Relaxed crystal structures

NO2 (P21/c), relaxed in r2SCAN+D4:
{"group": "P2_1/c", "cell": {"a": 5.901, "b": 4.66, "c": 6.352, "beta": 119.22}, "sites": [["N", "4e", 0.1613, 0.005, 0.019], ["O", "4e", 0.2006, 0.6837, 0.4156], ["O", "4e", 0.2868, 0.1978, 0.1423]]}

NOCl (Pnma), relaxed in r2SCAN+D4:
{"group": "Pnma", "cell": {"a": 11.262, "b": 4.959, "c": 3.975}, "sites": [["Cl", "4c", 0.1509, 0.25, 0.0209], ["N", "4c", 0.3439, 0.25, 0.2059], ["O", "4c", 0.4072, 0.25, -0.0065]]}

NO3Br (P21/m), relaxed in r2SCAN+D4:
{"group": "P2_1/m", "cell": {"a": 6.644, "b": 5.608, "c": 5.17, "beta": 118.13}, "sites": [["Br", "2e", -0.0778, 0.25, 0.73], ["N", "2e", 0.4878, 0.25, 0.684], ["O", "2e", 0.7286, 0.25, 0.892], ["O", "2e", 0.4313, 0.25, 0.4278], ["O", "2e", 0.3784, 0.25, 0.8136]]}

NO2Br (Pmmn), relaxed in r2SCAN+D4:
{"group": "Pmmn", "origin": 2, "cell": {"a": 5.197, "b": 5.563, "c": 5.553}, "sites": [["Br", "2a", 0.25, 0.25, 0.9209], ["N", "2a", 0.25, 0.25, 0.2867], ["O", "4f", 0.0413, 0.25, 0.3758]]}

NO2I (Pmmn), relaxed in r2SCAN+D4:
{"group": "Pmmn", "origin": 2, "cell": {"a": 5.259, "b": 5.938, "c": 5.652}, "sites": [["I", "2a", 0.25, 0.25, 0.8981], ["N", "2a", 0.25, 0.25, 0.2879], ["O", "4f", 0.0445, 0.25, 0.3826]]}

N2IO6Br (C2), relaxed in r2SCAN+D4:
{"group": "C2", "cell": {"a": 16.582, "b": 7.112, "c": 4.294, "beta": 132.12}, "sites": [["I", "2a", 0, 0, 0], ["Br", "2a", 0, 0.3494, 0], ["O", "4c", 0.1474, 0.0322, 0.0976], ["N", "4c", 0.1706, 0.8547, 0.0862], ["O", "4c", 0.1106, 0.7339, 0.0552], ["O", "4c", 0.2436, 0.8233, 1.0981]]}

N2IO6Br (P1), relaxed in r2SCAN+D4:
{"group": "P1", "cell": {"a": 5.291, "b": 5.77, "c": 8.626, "alpha": 75.32, "beta": 111.82, "gamma": 59.94}, "sites": [["I", "1a", 0, 0, 0], ["Br", "1a", -0.0118, 0.6367, -0.1083], ["O", "1a", -0.0759, 0.1694, 0.2285], ["N", "1a", -0.1509, 0.0009, 0.2763], ["O", "1a", -0.1527, -0.1523, 0.1868], ["O", "1a", -0.224, -0.0223, 0.3923], ["O", "1a", 0.1732, 0.0891, -0.1721], ["N", "1a", -0.0911, 0.3054, -0.3822], ["O", "1a", -0.4037, 0.4384, -0.448], ["O", "1a", 0.0389, 0.3258, -0.4665]]}

N2IO6Br (P1), relaxed in r2SCAN+D4:
{"group": "P1", "cell": {"a": 6.306, "b": 5.877, "c": 5.027, "alpha": 94.07, "beta": 82.73, "gamma": 82.4}, "sites": [["I", "1a", 0, 0, 0], ["Br", "1a", -0.186, -0.3389, 0.0814], ["O", "1a", 0.2865, -0.2254, -0.075], ["N", "1a", 0.3379, -0.326, -0.3432], ["O", "1a", 0.2096, -0.2816, -0.4972], ["O", "1a", 0.5083, -0.4487, -0.382], ["O", "1a", -0.3282, 0.2042, 0.1103], ["N", "1a", -0.4714, 0.1715, -0.0598], ["O", "1a", -0.4111, 0.0628, -0.2761], ["O", "1a", -0.6578, 0.2578, 0.0267]]}

N2IO6Br (P1), relaxed in rev-vdW-DF2:
{"group": "P1", "cell": {"a": 5.197, "b": 5.747, "c": 8.693, "alpha": 74.78, "beta": 109.67, "gamma": 59.66}, "sites": [["I", "1a", 0, 0, 0], ["Br", "1a", 0.0058, 0.6206, -0.1048], ["O", "1a", -0.0834, 0.1701, 0.2271], ["N", "1a", -0.1576, -0.0034, 0.2789], ["O", "1a", -0.154, -0.1623, 0.1925], ["O", "1a", -0.2339, -0.025, 0.3962], ["O", "1a", 0.178, 0.0931, -0.1731], ["N", "1a", -0.088, 0.3036, -0.3826], ["O", "1a", -0.4009, 0.4378, -0.4406], ["O", "1a", 0.0512, 0.3111, -0.4674]]}

N2IO6Br (P1), relaxed in rev-vdW-DF2:
{"group": "P1", "cell": {"a": 7.771, "b": 7.008, "c": 4.925, "alpha": 111.72, "beta": 110.54, "gamma": 113.79}, "sites": [["I", "1a", 0, 0, 0], ["Br", "1a", -0.4027, -0.1734, -0.1371], ["O", "1a", 0.0564, -0.162, 0.2542], ["N", "1a", -0.0169, -0.4305, 0.0315], ["O", "1a", -0.1075, -0.5372, -0.2862], ["O", "1a", 0.0308, -0.4967, 0.2223], ["O", "1a", 0.3599, 0.128, 0.1269], ["N", "1a", 0.3927, 0.2727, 0.0126], ["O", "1a", 0.2343, 0.298, -0.1045], ["O", "1a", 0.5651, 0.3731, 0.0208]]}

N2O3 (P21/m), relaxed in r2SCAN+D4:
{"group": "P2_1/m", "cell": {"a": 6.837, "b": 5.065, "c": 5.249, "beta": 126.51}, "sites": [["N", "2e", -0.0812, 0.25, -0.2376], ["N", "2e", 0.2694, 0.25, 0.0194], ["O", "2e", -0.183, 0.25, -0.1114], ["O", "2e", -0.171, 0.25, 0.484], ["O", "2e", 0.3136, 0.25, -0.1552]]}
